Relaxed structures from a DFT study of Al on W's site in free-standing monolayer 2H-WS2

They can include metastable forms and reference structures, such as a clean host or a free molecule. Learned potentials proposed many of the starting structures, and made any amorphous part.

A slab (AlS72W35, charge +2, net moment 1 μB), relaxed in rev-vdW-DF2:
108
Lattice="19.0394 0 0 -9.5197 16.4886 0 0 0 19" pbc="T T F"
S 3.179 1.835 7.926
S 6.356 1.837 7.922
S 9.52 1.836 7.918
S 12.692 1.838 7.922
S 15.884 1.815 7.936
S -1.592 4.626 7.913
S 1.599 4.615 7.919
S 4.769 4.586 7.921
S 7.938 4.583 7.922
S 11.106 4.581 7.923
S 14.275 4.581 7.92
S -3.177 7.336 7.922
S 0.001 7.344 7.92
S 3.179 7.336 7.92
S 6.351 7.326 7.919
S 9.521 7.327 7.923
S 12.692 7.328 7.918
S -4.755 10.07 7.922
S -1.584 10.078 7.919
S 1.585 10.075 7.92
S 4.754 10.066 7.922
S 7.938 10.071 7.923
S 11.104 10.071 7.921
S -6.309 12.796 7.913
S -3.159 12.818 7.92
S -0.002 12.823 7.92
S 3.156 12.815 7.921
S 6.303 12.788 7.909
S 9.514 12.849 7.938
S -4.724 15.565 7.919
S -1.577 15.573 7.92
S 1.574 15.572 7.921
S 4.707 15.553 7.909
S -0.003 1.874 7.954
S -7.899 15.547 7.955
S 7.875 15.538 7.955
Al 0.005 0.002 9.498
W 6.365 0.005 9.5
W 9.519 0.007 9.5
W 12.676 0.005 9.5
W 11.104 2.747 9.499
W 14.288 2.747 9.499
W -1.586 2.829 9.5
W 1.614 2.804 9.5
W 4.767 2.752 9.5
W 7.94 2.751 9.5
W 0.002 5.517 9.499
W 3.187 5.509 9.5
W 6.352 5.5 9.5
W 9.522 5.497 9.5
W 12.693 5.501 9.499
W 15.854 5.503 9.499
W 1.589 8.249 9.5
W 4.765 8.24 9.5
W 7.931 8.242 9.5
W 11.11 8.242 9.5
W 14.275 8.242 9.499
W -1.586 8.252 9.499
W -3.167 10.988 9.5
W 0.001 10.993 9.5
W 3.166 10.985 9.5
W 6.343 10.975 9.5
W 9.522 10.999 9.5
W 12.693 10.978 9.5
W -7.862 13.699 9.5
W -4.741 13.732 9.5
W -1.581 13.74 9.5
W 1.577 13.738 9.5
W 4.741 13.729 9.5
W 7.853 13.68 9.5
W -6.284 16.485 9.5
W 6.256 16.45 9.499
S -0.004 1.874 11.044
S -7.899 15.548 11.045
S 7.876 15.538 11.043
S 3.179 1.835 11.074
S 6.356 1.837 11.079
S 9.521 1.836 11.081
S 12.692 1.839 11.077
S 15.884 1.815 11.062
S -1.592 4.627 11.086
S 1.598 4.615 11.081
S 4.769 4.586 11.079
S 7.938 4.583 11.078
S 11.106 4.581 11.076
S 14.275 4.581 11.078
S -3.177 7.336 11.077
S 0.001 7.344 11.079
S 3.179 7.336 11.08
S 6.351 7.326 11.082
S 9.521 7.327 11.077
S 12.692 7.327 11.082
S -4.755 10.069 11.077
S -1.584 10.078 11.08
S 1.584 10.075 11.08
S 4.754 10.066 11.078
S 7.938 10.071 11.078
S 11.105 10.071 11.079
S -6.309 12.796 11.088
S -3.159 12.817 11.08
S -0.002 12.823 11.08
S 3.156 12.815 11.078
S 6.303 12.788 11.091
S 9.514 12.849 11.063
S -4.724 15.565 11.082
S -1.577 15.573 11.08
S 1.574 15.572 11.078
S 4.708 15.553 11.09

A slab (AlS72W35, charge +1, net moment 2 μB), relaxed in rev-vdW-DF2:
108
Lattice="19.0394 0 0 -9.5197 16.4886 0 0 0 19" pbc="T T F"
S 3.164 1.827 7.934
S 6.351 1.836 7.923
S 9.52 1.835 7.921
S 12.689 1.836 7.922
S 15.877 1.827 7.933
S -1.594 4.622 7.915
S 1.595 4.622 7.916
S 4.766 4.582 7.923
S 7.935 4.581 7.924
S 11.105 4.581 7.923
S 14.274 4.582 7.922
S -3.177 7.337 7.921
S 0 7.345 7.921
S 3.178 7.337 7.922
S 6.349 7.327 7.921
S 9.52 7.326 7.924
S 12.691 7.327 7.92
S -4.754 10.069 7.922
S -1.585 10.077 7.921
S 1.585 10.077 7.921
S 4.755 10.068 7.922
S 7.935 10.071 7.923
S 11.105 10.071 7.923
S -6.314 12.796 7.916
S -3.159 12.816 7.922
S 0 12.822 7.921
S 3.159 12.816 7.921
S 6.315 12.796 7.915
S 9.52 12.835 7.934
S -4.718 15.558 7.916
S -1.577 15.572 7.922
S 1.577 15.572 7.922
S 4.719 15.559 7.915
S 0.001 1.882 7.955
S -7.89 15.548 7.957
S 7.89 15.547 7.954
Al 0.001 -0.001 9.497
W 6.362 0.002 9.5
W 9.52 0.004 9.5
W 12.678 0.003 9.499
W 4.76 2.748 9.501
W 7.936 2.748 9.5
W 11.103 2.748 9.499
W 14.28 2.748 9.499
W -1.6 2.82 9.5
W 1.601 2.82 9.5
W 0 5.517 9.5
W 3.184 5.508 9.5
W 6.349 5.499 9.5
W 9.52 5.496 9.5
W 12.692 5.499 9.499
W 15.856 5.508 9.499
W 4.763 8.242 9.5
W 7.932 8.241 9.5
W 11.108 8.241 9.5
W 14.276 8.242 9.499
W -1.588 8.251 9.499
W 1.588 8.251 9.5
W -3.167 10.987 9.5
W 0 10.992 9.5
W 3.168 10.988 9.5
W 6.341 10.977 9.5
W 9.52 10.992 9.5
W 12.699 10.978 9.5
W -7.878 13.692 9.501
W -4.741 13.73 9.5
W -1.58 13.738 9.5
W 1.58 13.738 9.499
W 4.742 13.73 9.499
W 7.878 13.692 9.5
W -6.277 16.465 9.501
W 6.278 16.465 9.499
S 0 1.882 11.044
S -7.891 15.548 11.043
S 7.891 15.548 11.043
S 3.164 1.827 11.067
S 6.351 1.836 11.078
S 9.52 1.835 11.079
S 12.689 1.836 11.077
S 15.876 1.826 11.065
S -1.595 4.622 11.084
S 1.595 4.622 11.084
S 4.765 4.582 11.078
S 7.935 4.581 11.077
S 11.105 4.581 11.076
S 14.275 4.581 11.076
S -3.177 7.336 11.077
S 0 7.345 11.078
S 3.177 7.337 11.078
S 6.349 7.327 11.079
S 9.52 7.326 11.076
S 12.691 7.327 11.079
S -4.754 10.068 11.078
S -1.584 10.077 11.078
S 1.585 10.077 11.078
S 4.755 10.069 11.078
S 7.934 10.071 11.077
S 11.105 10.071 11.077
S -6.314 12.796 11.085
S -3.158 12.816 11.078
S 0.001 12.822 11.078
S 3.159 12.816 11.078
S 6.315 12.796 11.084
S 9.519 12.835 11.067
S -4.718 15.558 11.085
S -1.576 15.572 11.078
S 1.578 15.572 11.077
S 4.72 15.559 11.083

A slab (AlS72W35, net moment 3 μB), relaxed in rev-vdW-DF2:
108
Lattice="19.0394 0 0 -9.5197 16.4886 0 0 0 19" pbc="T T F"
S 3.169 1.829 7.935
S 6.351 1.833 7.924
S 9.52 1.832 7.922
S 12.689 1.832 7.924
S 15.87 1.829 7.936
S -1.592 4.616 7.911
S 1.592 4.616 7.911
S 4.763 4.583 7.923
S 7.934 4.58 7.924
S 11.105 4.58 7.924
S 14.277 4.583 7.924
S -3.175 7.336 7.922
S 0 7.341 7.923
S 3.175 7.336 7.922
S 6.347 7.328 7.922
S 9.52 7.327 7.924
S 12.692 7.328 7.922
S -4.754 10.071 7.922
S -1.585 10.078 7.921
S 1.584 10.078 7.921
S 4.754 10.071 7.922
S 7.932 10.073 7.924
S 11.107 10.073 7.924
S -6.318 12.802 7.912
S -3.162 12.818 7.924
S 0 12.822 7.921
S 3.162 12.818 7.924
S 6.318 12.802 7.913
S 9.52 12.83 7.936
S -4.726 15.559 7.912
S -1.579 15.57 7.923
S 1.579 15.57 7.923
S 4.726 15.559 7.913
S 0 1.861 7.957
S -7.906 15.556 7.956
S 7.906 15.558 7.958
Al 0 -0.001 9.499
W 9.52 0.001 9.5
W 7.936 2.747 9.499
W 11.104 2.747 9.499
W -1.605 2.817 9.5
W 1.605 2.817 9.5
W 4.764 2.75 9.499
W 14.275 2.75 9.5
W -3.177 5.509 9.499
W 0 5.512 9.499
W 3.176 5.508 9.499
W 6.347 5.499 9.499
W 9.52 5.496 9.499
W 12.692 5.499 9.499
W -4.761 8.244 9.499
W 4.76 8.244 9.499
W 7.931 8.242 9.499
W 11.108 8.242 9.499
W -1.588 8.251 9.499
W 1.588 8.251 9.499
W -6.337 10.983 9.5
W -3.168 10.988 9.499
W 0 10.992 9.499
W 3.168 10.988 9.5
W 6.337 10.983 9.5
W 9.519 10.988 9.5
W -7.882 13.69 9.5
W -4.746 13.733 9.5
W -1.58 13.738 9.5
W 1.58 13.738 9.5
W 4.746 13.732 9.501
W 7.882 13.691 9.502
W -6.278 16.469 9.5
W -3.161 16.485 9.5
W 3.16 16.485 9.5
W 6.277 16.47 9.501
S 0 1.862 11.042
S -7.906 15.557 11.044
S 7.907 15.557 11.045
S 3.169 1.83 11.064
S 6.351 1.833 11.075
S 9.52 1.833 11.076
S 12.689 1.833 11.076
S 15.87 1.83 11.065
S -1.592 4.617 11.087
S 1.592 4.616 11.087
S 4.763 4.583 11.075
S 7.934 4.581 11.074
S 11.105 4.581 11.074
S 14.276 4.584 11.075
S -3.175 7.336 11.076
S 0 7.341 11.075
S 3.175 7.336 11.076
S 6.347 7.328 11.076
S 9.52 7.327 11.074
S 12.692 7.328 11.076
S -4.754 10.07 11.076
S -1.585 10.077 11.077
S 1.584 10.077 11.077
S 4.754 10.07 11.077
S 7.932 10.072 11.075
S 11.108 10.072 11.075
S -6.318 12.802 11.088
S -3.162 12.818 11.076
S 0 12.821 11.078
S 3.161 12.817 11.076
S 6.318 12.801 11.088
S 9.52 12.83 11.065
S -4.726 15.559 11.088
S -1.579 15.57 11.077
S 1.578 15.57 11.077
S 4.725 15.559 11.089

A slab (AlS72W35, charge -1, net moment 2 μB), relaxed in rev-vdW-DF2:
108
Lattice="19.0394 0 0 -9.5197 16.4886 0 0 0 19" pbc="T T F"
S 3.189 1.841 7.916
S 6.355 1.832 7.923
S 9.522 1.832 7.922
S 12.694 1.832 7.925
S 15.878 1.823 7.94
S -1.589 4.617 7.91
S 1.593 4.598 7.918
S 4.765 4.587 7.923
S 7.937 4.582 7.923
S 11.109 4.581 7.924
S 14.281 4.582 7.923
S -3.172 7.337 7.921
S 0.003 7.34 7.921
S 3.174 7.334 7.919
S 6.348 7.33 7.922
S 9.522 7.33 7.924
S 12.695 7.33 7.922
S -4.752 10.073 7.922
S -1.583 10.078 7.919
S 1.583 10.077 7.92
S 4.752 10.069 7.922
S 7.934 10.078 7.925
S 11.109 10.077 7.923
S -6.314 12.804 7.91
S -3.162 12.821 7.921
S -0.002 12.822 7.92
S 3.158 12.816 7.923
S 6.311 12.8 7.909
S 9.518 12.841 7.941
S -4.74 15.569 7.918
S -1.582 15.57 7.92
S 1.577 15.569 7.922
S 4.721 15.554 7.91
S -0.006 1.854 7.956
S -7.915 15.555 7.956
S 7.896 15.551 7.961
Al 0.013 0.007 9.496
W 3.222 0.023 9.497
W 9.518 -0.001 9.498
W 7.939 2.75 9.498
W 11.107 2.747 9.498
W -1.586 2.818 9.498
W 1.63 2.778 9.497
W 4.769 2.753 9.497
W 14.282 2.751 9.499
W -3.173 5.51 9.498
W 0 5.513 9.497
W 3.174 5.51 9.497
W 6.351 5.5 9.497
W 9.522 5.498 9.498
W 12.696 5.499 9.498
W -4.757 8.246 9.498
W 1.588 8.25 9.498
W 4.758 8.243 9.498
W 7.932 8.246 9.498
W 11.11 8.246 9.498
W -1.584 8.252 9.497
W -6.335 10.987 9.498
W -3.165 10.991 9.498
W 0 10.992 9.498
W 3.165 10.986 9.498
W 6.332 10.984 9.499
W 9.523 10.993 9.499
W -7.87 13.706 9.498
W -4.745 13.732 9.498
W -1.581 13.739 9.498
W 1.577 13.737 9.499
W 4.741 13.729 9.5
W 7.869 13.684 9.501
W -3.161 16.482 9.498
W 3.159 16.481 9.499
W 6.266 16.464 9.501
S -0.006 1.854 11.039
S 7.895 15.55 11.041
S -7.917 15.556 11.038
S 3.189 1.841 11.077
S 6.355 1.833 11.071
S 9.522 1.833 11.073
S 12.694 1.832 11.072
S 15.878 1.825 11.059
S -1.588 4.618 11.086
S 1.593 4.598 11.076
S 4.764 4.587 11.071
S 7.936 4.582 11.072
S 11.109 4.581 11.072
S 14.281 4.583 11.074
S -3.172 7.337 11.074
S 0.003 7.34 11.074
S 3.173 7.333 11.076
S 6.348 7.33 11.073
S 9.522 7.33 11.072
S 12.695 7.33 11.073
S -4.752 10.073 11.074
S -1.583 10.078 11.076
S 1.583 10.076 11.076
S 4.751 10.068 11.075
S 7.934 10.077 11.072
S 11.11 10.077 11.074
S -6.314 12.804 11.087
S -3.162 12.821 11.074
S -0.002 12.821 11.076
S 3.157 12.815 11.075
S 6.31 12.798 11.091
S 9.519 12.84 11.058
S -4.741 15.569 11.076
S -1.582 15.57 11.076
S 1.576 15.569 11.076
S 4.72 15.554 11.091

A slab (AlS72W35, charge -2, net moment 1 μB), relaxed in rev-vdW-DF2:
108
Lattice="19.0394 0 0 -9.5197 16.4886 0 0 0 19" pbc="T T F"
S 3.172 1.831 7.933
S 6.349 1.829 7.926
S 9.52 1.83 7.926
S 12.692 1.829 7.927
S 15.869 1.83 7.933
S -1.589 4.611 7.915
S 1.59 4.611 7.915
S 4.759 4.583 7.926
S 7.933 4.579 7.927
S 11.108 4.58 7.927
S 14.281 4.582 7.927
S -3.172 7.337 7.922
S 0.001 7.342 7.923
S 3.173 7.337 7.923
S 6.345 7.329 7.926
S 9.52 7.329 7.927
S 12.695 7.329 7.926
S -4.752 10.073 7.923
S -1.583 10.078 7.922
S 1.584 10.078 7.922
S 4.753 10.073 7.923
S 7.931 10.076 7.927
S 11.11 10.076 7.927
S -6.321 12.807 7.916
S -3.161 12.817 7.924
S 0 12.82 7.922
S 3.162 12.817 7.924
S 6.322 12.806 7.916
S 9.52 12.827 7.933
S -4.731 15.559 7.915
S -1.579 15.567 7.923
S 1.58 15.567 7.923
S 4.732 15.559 7.916
S 0.001 1.861 7.964
S -7.907 15.558 7.964
S 7.908 15.558 7.964
Al 0 0 9.5
W 4.761 2.748 9.5
W 7.935 2.745 9.5
W 11.106 2.746 9.5
W 14.279 2.748 9.5
W -1.61 2.805 9.501
W 1.611 2.805 9.5
W -3.17 5.512 9.5
W 0.001 5.517 9.5
W 3.171 5.512 9.5
W 6.345 5.498 9.5
W 9.52 5.496 9.5
W 12.695 5.498 9.5
W -4.756 8.246 9.5
W 4.757 8.246 9.5
W 7.931 8.244 9.5
W 11.109 8.244 9.5
W -1.586 8.253 9.5
W 1.587 8.253 9.5
W -6.331 10.987 9.5
W -3.165 10.988 9.5
W 0 10.992 9.5
W 3.166 10.988 9.5
W 6.331 10.987 9.5
W 9.52 10.992 9.501
W -7.895 13.692 9.501
W -4.741 13.73 9.5
W -1.579 13.735 9.5
W 1.58 13.735 9.5
W 4.742 13.73 9.501
W 7.896 13.692 9.501
W -6.284 16.48 9.5
W -3.16 16.477 9.5
W 0 16.484 9.5
W 3.161 16.478 9.5
W 6.286 16.48 9.501
S 0.001 1.862 11.037
S -7.907 15.559 11.037
S 7.909 15.558 11.036
S 3.172 1.831 11.067
S 6.349 1.829 11.073
S 9.52 1.83 11.074
S 12.691 1.829 11.074
S 15.869 1.831 11.068
S -1.589 4.612 11.085
S 1.59 4.611 11.085
S 4.759 4.583 11.073
S 7.933 4.579 11.073
S 11.108 4.58 11.073
S 14.281 4.583 11.073
S -3.172 7.337 11.077
S 0.001 7.343 11.076
S 3.173 7.337 11.077
S 6.345 7.329 11.074
S 9.52 7.329 11.073
S 12.695 7.329 11.074
S -4.751 10.073 11.077
S -1.583 10.078 11.078
S 1.584 10.078 11.078
S 4.752 10.073 11.077
S 7.931 10.076 11.074
S 11.11 10.076 11.074
S -6.32 12.806 11.085
S -3.16 12.817 11.076
S 0 12.82 11.078
S 3.161 12.817 11.077
S 6.322 12.806 11.085
S 9.52 12.827 11.068
S -4.731 15.56 11.085
S -1.579 15.567 11.077
S 1.58 15.567 11.077
S 4.732 15.56 11.085
